Relaxed point defects in Ti4CN3 (R-3m)

Each is one defect in a periodic cell, named by the atoms that it adds and removes. Nearby atoms may have rearranged, and its site needn't be the most stable one. Unless it was free, the lattice is the bulk crystal's, which may come from another functional.

Pd in place of one Ti atom (C12N36PdTi47), relaxed in r2SCAN:
96
Lattice="9.0236 5.2098 0 0 -10.4195 0 3.0079 -3.4732 -9.841" pbc="T T T"
C 3.006 -13.886 -9.835
C 4.512 -11.292 -9.834
C 3.022 -8.675 -9.834
C 9.015 -8.675 -9.835
C 10.536 -6.076 -9.834
C 6.018 -3.484 -9.834
C 9.03 -3.466 -9.833
C 7.525 -0.873 -9.834
C 10.523 -0.866 -9.835
Pd 6.022 -6.944 -8.968
Ti 3.01 -12.155 -8.609
Ti 4.538 -9.536 -8.618
Ti 7.5 -9.536 -8.619
Ti 3.033 -6.931 -8.618
Ti 9.003 -6.935 -8.617
Ti 4.514 -4.366 -8.615
Ti 7.521 -4.366 -8.617
Ti 10.54 -4.335 -8.617
Ti 6.019 -1.746 -8.618
Ti 9.027 -1.735 -8.612
Ti 10.522 0.874 -8.616
N 3.002 -10.42 -7.34
N 6.018 -10.405 -7.345
N 10.537 -7.817 -7.339
N 3.022 -5.216 -7.346
N 9.015 -5.215 -7.345
N 4.515 -2.595 -7.338
N 7.521 -2.595 -7.339
N 10.523 -2.609 -7.339
N 9.032 -0.003 -7.338
N 4.441 -7.855 -7.226
N 7.596 -7.855 -7.227
N 6.02 -5.125 -7.226
Ti 7.489 -6.096 -6.15
Ti 2.973 -8.704 -6.119
Ti 6.019 -8.645 -6.14
Ti 4.545 -6.094 -6.148
Ti 10.513 -6.089 -6.125
Ti 3.027 -3.484 -6.133
Ti 9.009 -3.482 -6.117
Ti 6.014 -3.426 -6.117
Ti 10.55 -0.874 -6.126
Ti 4.509 -0.847 -6.125
Ti 7.521 -0.846 -6.128
Ti 9.066 1.715 -6.117
N 4.512 -9.552 -4.912
N 3.009 -6.949 -4.909
N 6.017 -6.944 -4.916
N 9.026 -6.946 -4.909
N 10.515 -4.351 -4.912
N 1.524 -4.348 -4.909
N 4.513 -4.336 -4.909
N 7.52 -4.336 -4.911
N 3.01 -1.737 -4.917
N 6.021 -1.716 -4.91
N 9.027 -1.735 -4.92
N 7.527 0.87 -4.911
Ti 2.996 -10.407 -3.706
Ti 1.493 -7.829 -3.706
Ti 4.519 -7.818 -3.717
Ti 7.517 -7.816 -3.715
Ti 3.001 -5.205 -3.705
Ti 6.03 -5.214 -3.717
Ti 9.034 -5.197 -3.709
Ti 1.517 -2.613 -3.7
Ti 4.519 -2.59 -3.7
Ti 7.524 -2.592 -3.704
Ti 6.019 -0.004 -3.711
Ti 9.029 -0.007 -3.708
N 3.008 -8.681 -2.488
N 1.504 -6.078 -2.497
N 4.524 -6.077 -2.5
N 7.52 -6.081 -2.488
N 3.014 -3.473 -2.485
N 6.02 -3.475 -2.5
N 9.022 -3.473 -2.49
N 1.508 -0.866 -2.497
N 4.51 -0.858 -2.498
N 7.522 -0.863 -2.486
N 6.019 1.742 -2.492
N 9.027 1.731 -2.5
Ti 1.499 -9.558 -1.212
Ti 3.012 -6.975 -1.244
Ti 6.009 -6.946 -1.215
Ti 1.494 -4.347 -1.222
Ti 4.528 -4.347 -1.233
Ti 7.518 -4.331 -1.22
Ti 3.009 -1.719 -1.23
Ti 6.043 -1.719 -1.234
Ti 9.037 -1.738 -1.222
Ti 4.521 0.864 -1.222
Ti 7.525 0.88 -1.223
Ti 8.999 3.49 -1.243
C 3.01 -5.313 -0.055
C 1.417 -2.553 -0.057
C 4.606 -2.549 -0.055

Pd in place of one C atom (C11N36PdTi48), relaxed in r2SCAN:
96
Lattice="9.0236 5.2098 0 0 -10.4195 0 3.0079 -3.4732 -9.841" pbc="T T T"
C 4.517 -11.283 -9.839
C 10.527 -6.072 -9.839
Pd 3.011 -3.472 -9.84
C 6.024 -3.474 -9.84
C 9.027 -3.473 -9.839
Ti 4.532 -9.525 -8.622
Ti 7.492 -9.544 -8.62
Ti 6.024 -6.977 -8.613
Ti 9.043 -6.955 -8.629
Ti 3.007 -6.925 -8.634
Ti 7.554 -4.338 -8.617
Ti 10.512 -4.316 -8.619
Ti 9.012 -1.756 -8.621
Ti 6.005 -1.745 -8.634
Ti 3.021 -11.957 -8.451
Ti 4.688 -4.442 -8.459
Ti 10.358 0.771 -8.454
N 3.009 -10.37 -7.317
N 6.016 -10.416 -7.333
N 4.518 -7.811 -7.338
N 7.522 -7.815 -7.339
N 10.52 -7.806 -7.336
N 3.011 -5.218 -7.334
N 6.062 -5.229 -7.32
N 9.029 -5.206 -7.347
N 4.523 -2.597 -7.338
N 7.524 -2.608 -7.336
N 10.527 -2.604 -7.336
N 8.985 -0.024 -7.319
Ti 3.001 -3.468 -6.161
Ti 3.028 -8.69 -6.144
Ti 6.028 -8.68 -6.116
Ti 4.503 -6.083 -6.111
Ti 7.519 -6.058 -6.146
Ti 10.493 -6.074 -6.114
Ti 9.024 -3.487 -6.116
Ti 6.006 -3.444 -6.11
Ti 4.533 -0.868 -6.108
Ti 7.538 -0.868 -6.148
Ti 10.55 -0.887 -6.113
Ti 9.02 1.748 -6.109
N 1.505 -9.545 -4.919
N 4.521 -9.543 -4.92
N 6.014 -6.953 -4.923
N 3.014 -6.95 -4.916
N 9.02 -6.942 -4.914
N 1.508 -4.345 -4.921
N 4.511 -4.34 -4.919
N 7.526 -4.34 -4.92
N 3.017 -1.738 -4.925
N 6.022 -1.727 -4.916
N 9.023 -1.73 -4.923
N 7.516 0.863 -4.919
Ti 3.017 -10.428 -3.731
Ti 1.486 -7.793 -3.727
Ti 4.499 -7.812 -3.691
Ti 7.504 -7.812 -3.73
Ti 3.013 -5.193 -3.724
Ti 6.03 -5.236 -3.729
Ti 9.036 -5.212 -3.678
Ti 1.543 -2.605 -3.725
Ti 4.518 -2.622 -3.693
Ti 7.534 -2.597 -3.728
Ti 6.008 -0.001 -3.723
Ti 9.009 0.009 -3.695
N 3.052 -8.656 -2.52
N 1.51 -6.076 -2.504
N 4.513 -6.072 -2.503
N 7.514 -6.083 -2.502
N 3.007 -3.474 -2.492
N 5.975 -3.451 -2.519
N 9.026 -3.462 -2.505
N 1.517 -0.874 -2.503
N 4.514 -0.865 -2.5
N 7.518 -0.869 -2.501
N 6.021 1.735 -2.506
N 9.027 1.69 -2.522
Ti 1.679 -9.451 -1.386
Ti 7.349 -4.238 -1.38
Ti 9.015 3.277 -1.388
Ti 3.025 -6.923 -1.218
Ti 6.032 -6.935 -1.204
Ti 1.525 -4.364 -1.22
Ti 4.482 -4.342 -1.222
Ti 9.03 -1.756 -1.205
Ti 2.994 -1.725 -1.21
Ti 6.013 -1.704 -1.226
Ti 7.505 0.846 -1.218
Ti 4.545 0.864 -1.218
C 0.003 -5.208 0.001
C 3.01 -5.208 0
C 6.013 -5.206 0.001
C 1.51 -2.608 0
C 4.514 -2.603 0.001
C 4.514 2.606 0.001
C 7.52 2.603 0.001

Pd in place of one N atom (C12N35PdTi48), relaxed in r2SCAN:
96
Lattice="9.0236 5.2098 0 0 -10.4195 0 3.0079 -3.4732 -9.841" pbc="T T T"
C 4.509 -11.285 -9.834
C 6.016 -8.689 -9.832
C 9.069 -8.707 -9.806
C 4.505 -6.073 -9.83
C 7.524 -6.074 -9.831
C 10.525 -6.084 -9.835
C 3.012 -3.473 -9.838
C 9.019 -3.473 -9.835
C 11.988 -3.499 -9.804
C 6.015 -3.422 -9.804
C 7.523 -0.864 -9.835
C 10.53 -0.871 -9.835
Ti 3.007 -12.163 -8.614
Ti 4.516 -9.571 -8.596
Ti 7.519 -9.563 -8.595
Ti 2.994 -6.949 -8.592
Ti 6.01 -6.947 -8.65
Ti 9.025 -6.929 -8.593
Ti 10.518 -4.35 -8.619
Ti 4.488 -4.331 -8.593
Ti 7.535 -4.33 -8.593
Ti 6.028 -1.719 -8.616
Ti 9.03 -1.738 -8.613
Ti 10.542 0.868 -8.619
N 3.003 -10.425 -7.345
N 6.019 -10.409 -7.344
N 4.517 -7.82 -7.345
N 7.515 -7.816 -7.344
N 10.534 -7.817 -7.347
N 3.012 -5.212 -7.344
N 6.014 -5.208 -7.342
N 9.017 -5.207 -7.345
N 4.509 -2.599 -7.347
N 7.526 -2.598 -7.348
N 10.517 -2.612 -7.347
N 9.03 -0.003 -7.345
Ti 6.017 -8.67 -6.15
Ti 4.531 -6.079 -6.153
Ti 10.531 -6.074 -6.158
Ti 6.019 -3.473 -6.154
Ti 9.02 -3.477 -6.154
Ti 4.508 -0.864 -6.157
Ti 10.523 -0.864 -6.161
Ti 9.031 1.725 -6.153
Ti 2.997 -8.678 -6.116
Ti 7.516 -6.089 -6.116
Ti 3.01 -3.474 -6.094
Ti 7.51 -0.87 -6.12
N 3.008 -7.01 -4.962
N 8.968 -6.916 -4.961
N 6.071 -1.705 -4.961
N 4.518 -9.557 -4.928
N 6.008 -6.95 -4.924
N 4.526 -4.349 -4.939
N 7.518 -4.333 -4.927
N 10.523 -4.347 -4.926
N 3.007 -1.72 -4.939
N 9.032 -1.739 -4.928
N 7.521 0.876 -4.928
N 10.514 0.859 -4.935
Ti 3.001 -5.409 -3.842
Ti 1.33 -2.505 -3.837
Ti 4.685 -2.506 -3.841
Ti 3.008 -10.452 -3.701
Ti 1.487 -7.825 -3.7
Ti 4.532 -7.819 -3.705
Ti 7.502 -7.825 -3.707
Ti 5.992 -5.196 -3.71
Ti 9.031 -5.188 -3.709
Ti 7.533 -2.619 -3.701
Ti 6.016 0.013 -3.702
Ti 9.05 0.016 -3.7
N 3.009 -8.684 -2.506
N 1.491 -6.096 -2.489
N 4.527 -6.094 -2.489
N 7.52 -6.078 -2.507
Pd 3.008 -3.472 -2.488
N 6.036 -3.478 -2.489
N 9.023 -3.475 -2.489
N 7.52 -0.869 -2.505
N 1.495 -0.848 -2.489
N 4.518 -0.847 -2.489
N 6.017 1.737 -2.49
N 9.002 1.734 -2.49
Ti 1.484 -9.528 -1.22
Ti 6.022 -6.977 -1.22
Ti 3.007 -6.918 -1.223
Ti 7.549 -4.337 -1.22
Ti 9.01 -1.76 -1.224
Ti 5.993 -1.748 -1.223
Ti 4.531 0.894 -1.225
Ti 7.491 0.872 -1.225
Ti 9.047 3.457 -1.218
Ti 1.335 -4.44 -1.113
Ti 4.682 -4.44 -1.117
Ti 3.012 -1.541 -1.109
